Relaxed point defects in ZrTiC2 (R-3m)

Each is one defect in a periodic cell, named by the atoms that it adds and removes. Nearby atoms may have rearranged, and its site needn't be the most stable one. Unless it was free, the lattice is the bulk crystal's, which may come from another functional.

O in place of one C atom (C29OTi15Zr15), relaxed in r2SCAN:
60
Lattice="-3.209 -7.4108 5.2118 -8.0224 0.9263 5.2118 -8.0224 -0.9263 -5.2118" pbc="T T T"
Zr -8.023 -0.926 -5.197
Ti -9.697 -1.895 -2.643
Ti -6.349 -1.892 -2.642
C -9.623 -3.69 -1.379
C -11.221 -0.932 -1.384
C -4.825 -0.928 -1.387
O -8.02 -0.925 -1.31
Zr -9.623 -5.557 -0.012
Zr -11.231 -2.78 -0.008
Zr -8.024 -2.794 0.018
Zr -4.814 -2.784 0
C -12.832 -7.417 1.401
C -9.631 -7.414 1.4
C -14.441 -4.633 1.384
C -11.235 -4.65 1.395
C -8.019 -4.617 1.37
C -4.812 -4.628 1.386
C -9.625 -1.852 1.371
C -16.045 -1.844 1.405
C -12.853 -1.846 1.396
C -6.421 -1.846 1.372
C -3.193 -1.842 1.397
Ti -14.427 -6.483 2.604
Ti -8.037 -6.49 2.607
Ti -11.226 -6.402 2.575
Ti -16.041 -3.696 2.601
Ti -12.837 -3.706 2.605
Ti -9.621 -3.697 2.61
Ti -6.419 -3.713 2.604
Ti -3.217 -3.723 2.603
Ti -11.222 -0.929 2.61
Ti -8.019 -0.918 2.61
Ti -4.825 -0.924 2.607
C -16.048 -5.561 3.832
C -12.827 -5.566 3.824
C -9.636 -5.57 3.82
C -6.417 -5.562 3.825
C -3.206 -5.556 3.824
C -14.439 -2.767 3.827
C -11.223 -2.773 3.824
C -8.027 -2.782 3.827
C -4.821 -2.781 3.828
C -9.63 0.003 3.825
C -6.416 -0.002 3.825
Zr -16.041 -7.405 5.201
Zr -12.849 -7.402 5.235
Zr -9.614 -7.401 5.236
Zr -6.421 -7.408 5.205
Zr -14.443 -4.634 5.217
Zr -11.231 -4.629 5.218
Zr -8.02 -4.629 5.219
Zr -4.818 -4.63 5.203
Zr -9.626 -1.859 5.201
Zr -6.417 -1.857 5.198
C -14.427 -6.49 6.578
C -11.232 -6.496 6.582
C -8.034 -6.492 6.582
C -9.627 -3.706 6.597
Ti -12.843 -5.561 7.824
Ti -9.623 -5.55 7.824

B in place of one C atom (BC29Ti15Zr15), relaxed in r2SCAN:
60
Lattice="-3.209 -7.4108 5.2118 -8.0224 0.9263 5.2118 -8.0224 -0.9263 -5.2118" pbc="T T T"
Zr -8.023 -0.928 -5.201
Ti -9.675 -1.881 -2.631
Ti -6.371 -1.881 -2.63
C -9.635 -3.713 -1.384
C -11.242 -0.93 -1.385
B -8.022 -0.927 -1.412
C -4.803 -0.925 -1.388
Zr -9.627 -5.561 -0.007
Zr -11.227 -2.777 -0.005
Zr -8.023 -2.805 0.026
Zr -4.817 -2.78 -0.001
C -12.843 -7.407 1.382
C -9.62 -7.407 1.382
C -14.443 -4.634 1.385
C -11.234 -4.632 1.386
C -8.019 -4.628 1.383
C -4.811 -4.63 1.385
C -16.046 -1.859 1.383
C -12.838 -1.855 1.386
C -9.631 -1.854 1.391
C -6.413 -1.854 1.392
C -3.208 -1.853 1.386
Ti -14.436 -6.481 2.605
Ti -8.028 -6.487 2.61
Ti -11.231 -6.428 2.582
Ti -16.046 -3.706 2.603
Ti -12.84 -3.707 2.608
Ti -9.627 -3.699 2.614
Ti -6.411 -3.706 2.609
Ti -3.21 -3.713 2.605
Ti -11.226 -0.93 2.613
Ti -8.021 -0.923 2.61
Ti -4.819 -0.928 2.611
C -16.047 -5.559 3.827
C -12.841 -5.551 3.825
C -6.416 -5.557 3.826
C -3.209 -5.559 3.827
C -9.621 -5.549 3.824
C -14.433 -2.785 3.827
C -11.228 -2.777 3.829
C -8.023 -2.779 3.828
C -4.816 -2.78 3.828
C -9.625 0.001 3.829
C -6.42 -0.001 3.829
Zr -16.048 -7.408 5.204
Zr -12.858 -7.398 5.239
Zr -9.605 -7.398 5.239
Zr -6.414 -7.408 5.205
Zr -14.44 -4.632 5.211
Zr -11.231 -4.633 5.214
Zr -8.021 -4.627 5.212
Zr -4.817 -4.631 5.208
Zr -9.626 -1.856 5.208
Zr -6.42 -1.856 5.207
C -14.435 -6.483 6.594
C -11.231 -6.48 6.604
C -8.027 -6.485 6.595
C -9.628 -3.707 6.597
Ti -12.832 -5.555 7.822
Ti -9.631 -5.554 7.821

F in place of one C atom (C29FTi15Zr15), relaxed in r2SCAN:
60
Lattice="-3.209 -7.4108 5.2118 -8.0224 0.9263 5.2118 -8.0224 -0.9263 -5.2118" pbc="T T T"
Zr -8.025 -0.929 -5.179
Ti -9.772 -1.94 -2.688
Ti -6.276 -1.934 -2.687
C -9.619 -3.682 -1.379
C -11.213 -0.935 -1.386
C -4.834 -0.929 -1.388
F -8.02 -0.924 -1.311
Zr -9.621 -5.561 -0.024
Zr -11.22 -2.776 -0.024
Zr -4.824 -2.786 -0.008
Zr -8.023 -2.849 0.076
C -12.831 -7.418 1.41
C -9.632 -7.414 1.407
C -14.438 -4.632 1.38
C -11.235 -4.643 1.389
C -8.022 -4.615 1.369
C -4.812 -4.627 1.389
C -12.849 -1.85 1.39
C -9.624 -1.851 1.371
C -16.046 -1.841 1.415
C -6.422 -1.842 1.371
C -3.198 -1.847 1.39
Ti -11.225 -6.318 2.531
Ti -14.407 -6.485 2.606
Ti -8.058 -6.499 2.612
Ti -16.039 -3.682 2.601
Ti -12.841 -3.707 2.601
Ti -9.622 -3.689 2.618
Ti -6.408 -3.722 2.61
Ti -3.225 -3.74 2.595
Ti -11.213 -0.936 2.618
Ti -8.017 -0.912 2.611
Ti -4.834 -0.931 2.615
C -16.051 -5.562 3.833
C -12.825 -5.568 3.825
C -9.641 -5.575 3.819
C -6.413 -5.561 3.824
C -3.204 -5.556 3.819
C -14.438 -2.764 3.826
C -11.218 -2.771 3.82
C -8.029 -2.785 3.832
C -4.826 -2.782 3.823
C -9.633 0.004 3.828
C -6.413 -0.003 3.827
Zr -16.047 -7.403 5.186
Zr -6.415 -7.404 5.192
Zr -14.444 -4.636 5.216
Zr -11.232 -4.633 5.216
Zr -8.014 -4.62 5.224
Zr -4.822 -4.625 5.196
Zr -9.628 -1.866 5.189
Zr -6.417 -1.862 5.185
Zr -12.895 -7.373 5.293
Zr -9.564 -7.37 5.296
C -14.424 -6.491 6.576
C -11.232 -6.5 6.581
C -8.035 -6.491 6.579
C -9.628 -3.707 6.597
Ti -12.845 -5.553 7.835
Ti -9.622 -5.536 7.834

Cl in place of one C atom (C29ClTi15Zr15), relaxed in r2SCAN:
60
Lattice="-3.209 -7.4108 5.2118 -8.0224 0.9263 5.2118 -8.0224 -0.9263 -5.2118" pbc="T T T"
Zr -8.025 -0.929 -5.186
Ti -9.811 -1.968 -2.705
Ti -6.234 -1.96 -2.705
Cl -8.023 -0.924 -1.455
C -9.626 -3.697 -1.384
C -11.228 -0.934 -1.388
C -4.818 -0.934 -1.385
Zr -9.624 -5.566 -0.023
Zr -11.22 -2.776 -0.027
Zr -4.825 -2.791 -0.007
Zr -8.023 -2.887 0.117
C -12.846 -7.407 1.385
C -9.617 -7.406 1.385
C -14.439 -4.632 1.381
C -11.237 -4.613 1.371
C -8.019 -4.642 1.392
C -4.811 -4.629 1.391
C -16.046 -1.862 1.389
C -12.823 -1.867 1.374
C -9.626 -1.851 1.383
C -3.224 -1.864 1.373
C -6.419 -1.846 1.383
Ti -11.224 -6.267 2.516
Ti -14.415 -6.478 2.605
Ti -8.049 -6.495 2.614
Ti -16.041 -3.694 2.598
Ti -12.84 -3.707 2.601
Ti -9.623 -3.686 2.629
Ti -6.403 -3.724 2.621
Ti -3.226 -3.742 2.597
Ti -11.214 -0.938 2.627
Ti -8.017 -0.913 2.62
Ti -4.834 -0.935 2.622
C -16.049 -5.56 3.829
C -12.829 -5.556 3.829
C -9.635 -5.557 3.825
C -6.413 -5.558 3.825
C -3.206 -5.557 3.821
C -14.436 -2.776 3.825
C -11.22 -2.772 3.826
C -8.027 -2.784 3.833
C -4.825 -2.782 3.824
C -9.629 0.003 3.832
C -6.417 -0.003 3.83
Zr -16.053 -7.402 5.186
Zr -6.411 -7.403 5.194
Zr -14.444 -4.635 5.217
Zr -11.232 -4.628 5.222
Zr -8.013 -4.616 5.223
Zr -4.823 -4.626 5.198
Zr -9.626 -1.867 5.192
Zr -6.419 -1.863 5.186
Zr -12.927 -7.353 5.335
Zr -9.534 -7.351 5.335
C -14.448 -6.476 6.601
C -11.232 -6.492 6.595
C -8.013 -6.475 6.602
C -9.628 -3.708 6.599
Ti -12.843 -5.545 7.842
Ti -9.622 -5.53 7.838

Se in place of one C atom (C29SeTi15Zr15), relaxed in r2SCAN:
60
Lattice="-3.209 -7.4108 5.2118 -8.0224 0.9263 5.2118 -8.0224 -0.9263 -5.2118" pbc="T T T"
Zr -8.025 -0.928 -5.189
Ti -9.814 -1.972 -2.697
Ti -6.231 -1.963 -2.696
Se -8.024 -0.924 -1.481
C -9.639 -3.715 -1.389
C -11.248 -0.936 -1.39
C -4.798 -0.937 -1.386
Zr -9.624 -5.568 -0.019
Zr -11.225 -2.777 -0.024
Zr -4.821 -2.793 -0.003
Zr -8.023 -2.882 0.109
C -12.861 -7.398 1.365
C -9.603 -7.398 1.366
C -8.016 -4.652 1.401
C -14.443 -4.634 1.382
C -11.236 -4.598 1.363
C -4.81 -4.63 1.391
C -16.046 -1.881 1.368
C -12.808 -1.873 1.366
C -9.63 -1.854 1.394
C -6.415 -1.851 1.394
C -3.239 -1.872 1.365
Ti -11.223 -6.26 2.527
Ti -14.43 -6.473 2.601
Ti -8.031 -6.488 2.612
Ti -16.043 -3.71 2.592
Ti -12.838 -3.707 2.605
Ti -9.62 -3.683 2.63
Ti -6.406 -3.719 2.622
Ti -3.225 -3.741 2.603
Ti -11.213 -0.936 2.628
Ti -8.019 -0.915 2.626
Ti -4.834 -0.935 2.622
C -16.047 -5.558 3.825
C -6.416 -5.556 3.824
C -3.21 -5.559 3.827
C -12.833 -5.539 3.827
C -9.628 -5.537 3.826
C -14.427 -2.789 3.823
C -11.222 -2.773 3.833
C -8.024 -2.782 3.83
C -4.822 -2.784 3.827
C -9.623 0.003 3.834
C -6.422 -0.003 3.832
Zr -16.053 -7.402 5.191
Zr -6.41 -7.404 5.199
Zr -14.442 -4.634 5.215
Zr -11.231 -4.623 5.226
Zr -8.015 -4.618 5.218
Zr -4.822 -4.629 5.201
Zr -9.624 -1.864 5.198
Zr -6.422 -1.863 5.192
Zr -12.921 -7.355 5.329
Zr -9.541 -7.355 5.329
C -14.456 -6.468 6.612
C -11.232 -6.482 6.609
C -8.006 -6.468 6.612
C -9.628 -3.711 6.599
Ti -12.837 -5.546 7.841
Ti -9.627 -5.536 7.835

N in place of one C atom (C29NTi15Zr15), relaxed in r2SCAN:
60
Lattice="-3.209 -7.4108 5.2118 -8.0224 0.9263 5.2118 -8.0224 -0.9263 -5.2118" pbc="T T T"
Ti -9.632 -1.856 -2.609
Ti -6.407 -1.855 -2.608
C -9.619 -3.694 -1.38
C -11.22 -0.925 -1.382
N -8.017 -0.923 -1.356
C -4.817 -0.924 -1.383
Zr -11.227 -8.334 0.002
Zr -12.832 -5.556 0
Zr -9.622 -5.554 -0.001
Zr -14.435 -2.777 -0.002
Zr -11.229 -2.778 0.001
Zr -8.019 -2.772 -0.003
Zr -4.808 -2.778 0.004
Zr -9.618 0.001 0
Zr -6.418 0.001 0
C -12.828 -7.412 1.394
C -9.627 -7.412 1.394
C -14.437 -4.63 1.386
C -11.228 -4.638 1.391
C -8.018 -4.623 1.38
C -4.808 -4.628 1.386
C -16.041 -1.844 1.396
C -12.839 -1.847 1.391
C -9.62 -1.849 1.377
C -6.416 -1.847 1.377
C -3.196 -1.845 1.392
Ti -14.433 -6.481 2.606
Ti -11.226 -6.473 2.606
Ti -8.021 -6.483 2.607
Ti -16.038 -3.7 2.606
Ti -12.83 -3.702 2.607
Ti -9.62 -3.702 2.607
Ti -6.417 -3.706 2.606
Ti -3.208 -3.707 2.607
Ti -11.226 -0.924 2.607
Ti -8.017 -0.922 2.608
Ti -4.811 -0.922 2.606
C -16.041 -5.557 3.831
C -12.827 -5.562 3.829
C -9.628 -5.564 3.826
C -6.414 -5.558 3.828
C -3.204 -5.554 3.828
C -14.439 -2.769 3.829
C -11.225 -2.775 3.827
C -8.02 -2.778 3.828
C -4.812 -2.777 3.83
C -9.624 0.004 3.827
C -6.413 0.001 3.828
Zr -16.038 -7.407 5.212
Zr -6.416 -7.409 5.214
Zr -14.437 -4.63 5.215
Zr -11.227 -4.628 5.216
Zr -8.018 -4.63 5.216
Zr -9.623 -1.851 5.211
C -14.431 -6.485 6.591
C -11.227 -6.489 6.588
C -8.022 -6.486 6.592
C -9.622 -3.703 6.598
Ti -12.837 -5.559 7.82
Ti -9.62 -5.554 7.82

H in place of one C atom (C29HTi15Zr15), relaxed in r2SCAN:
60
Lattice="-3.209 -7.4108 5.2118 -8.0224 0.9263 5.2118 -8.0224 -0.9263 -5.2118" pbc="T T T"
Zr -8.025 -0.929 -5.18
Ti -9.752 -1.926 -2.677
Ti -6.296 -1.924 -2.675
C -9.618 -3.683 -1.378
C -11.213 -0.933 -1.385
C -4.833 -0.925 -1.39
H -8.019 -0.924 -1.281
Zr -9.622 -5.561 -0.024
Zr -11.217 -2.774 -0.024
Zr -4.827 -2.783 -0.009
Zr -8.022 -2.836 0.062
C -12.829 -7.418 1.411
C -9.634 -7.414 1.409
C -11.234 -4.651 1.394
C -14.439 -4.633 1.38
C -8.023 -4.606 1.362
C -4.81 -4.626 1.388
C -9.626 -1.852 1.372
C -16.044 -1.838 1.418
C -12.856 -1.846 1.395
C -6.419 -1.844 1.374
C -3.19 -1.843 1.396
Ti -11.226 -6.34 2.54
Ti -14.405 -6.484 2.607
Ti -8.061 -6.501 2.615
Ti -16.04 -3.682 2.602
Ti -12.841 -3.707 2.601
Ti -9.624 -3.69 2.615
Ti -6.408 -3.72 2.608
Ti -3.223 -3.737 2.593
Ti -11.215 -0.937 2.616
Ti -8.017 -0.913 2.606
Ti -4.833 -0.93 2.612
C -16.051 -5.563 3.833
C -12.831 -5.567 3.823
C -9.639 -5.577 3.817
C -6.413 -5.562 3.824
C -3.204 -5.556 3.819
C -14.437 -2.768 3.827
C -11.219 -2.771 3.818
C -8.03 -2.785 3.832
C -4.826 -2.781 3.823
C -9.633 0.004 3.828
C -6.413 -0.003 3.827
Zr -16.047 -7.404 5.185
Zr -6.416 -7.405 5.192
Zr -14.443 -4.634 5.214
Zr -11.233 -4.637 5.214
Zr -8.015 -4.62 5.222
Zr -4.821 -4.625 5.196
Zr -9.629 -1.866 5.19
Zr -6.416 -1.861 5.186
Zr -12.884 -7.379 5.278
Zr -9.576 -7.379 5.282
C -14.416 -6.497 6.571
C -11.232 -6.498 6.582
C -8.044 -6.496 6.573
C -9.629 -3.706 6.596
Ti -12.844 -5.554 7.832
Ti -9.623 -5.538 7.831

Si in place of one C atom (C29SiTi15Zr15), relaxed in r2SCAN:
60
Lattice="-3.209 -7.4108 5.2118 -8.0224 0.9263 5.2118 -8.0224 -0.9263 -5.2118" pbc="T T T"
Zr -8.02 -0.926 -5.173
Ti -9.8 -1.957 -2.68
Ti -6.238 -1.951 -2.678
Si -8.02 -0.923 -1.521
C -9.643 -3.722 -1.388
C -11.253 -0.933 -1.388
C -4.784 -0.931 -1.387
Zr -9.62 -5.564 -0.013
Zr -11.22 -2.774 -0.015
Zr -4.815 -2.786 0
Zr -8.017 -2.855 0.083
C -12.854 -7.397 1.377
C -9.6 -7.396 1.376
C -14.442 -4.634 1.386
C -11.23 -4.596 1.371
C -8.011 -4.639 1.397
C -4.805 -4.629 1.39
C -16.043 -1.875 1.378
C -12.804 -1.869 1.372
C -9.628 -1.852 1.402
C -6.407 -1.853 1.402
C -3.234 -1.869 1.374
Ti -11.222 -6.276 2.538
Ti -14.436 -6.472 2.604
Ti -8.018 -6.481 2.613
Ti -16.044 -3.714 2.6
Ti -12.836 -3.706 2.613
Ti -9.614 -3.678 2.628
Ti -6.401 -3.708 2.621
Ti -3.218 -3.735 2.609
Ti -11.201 -0.931 2.627
Ti -8.016 -0.913 2.624
Ti -4.836 -0.931 2.622
C -16.042 -5.556 3.825
C -6.413 -5.554 3.828
C -3.207 -5.559 3.832
C -12.836 -5.531 3.825
C -9.615 -5.528 3.826
C -14.416 -2.793 3.825
C -11.219 -2.771 3.839
C -8.019 -2.775 3.833
C -4.818 -2.783 3.832
C -9.616 0.004 3.838
C -6.421 0.002 3.837
Zr -16.048 -7.402 5.196
Zr -6.407 -7.402 5.2
Zr -14.435 -4.629 5.214
Zr -11.225 -4.624 5.224
Zr -8.015 -4.62 5.216
Zr -4.818 -4.628 5.205
Zr -9.619 -1.86 5.206
Zr -6.42 -1.86 5.204
Zr -12.897 -7.366 5.296
Zr -9.556 -7.367 5.295
C -14.438 -6.471 6.608
C -11.228 -6.473 6.618
C -8.015 -6.474 6.607
C -9.625 -3.71 6.601
Ti -12.823 -5.548 7.836
Ti -9.631 -5.545 7.832
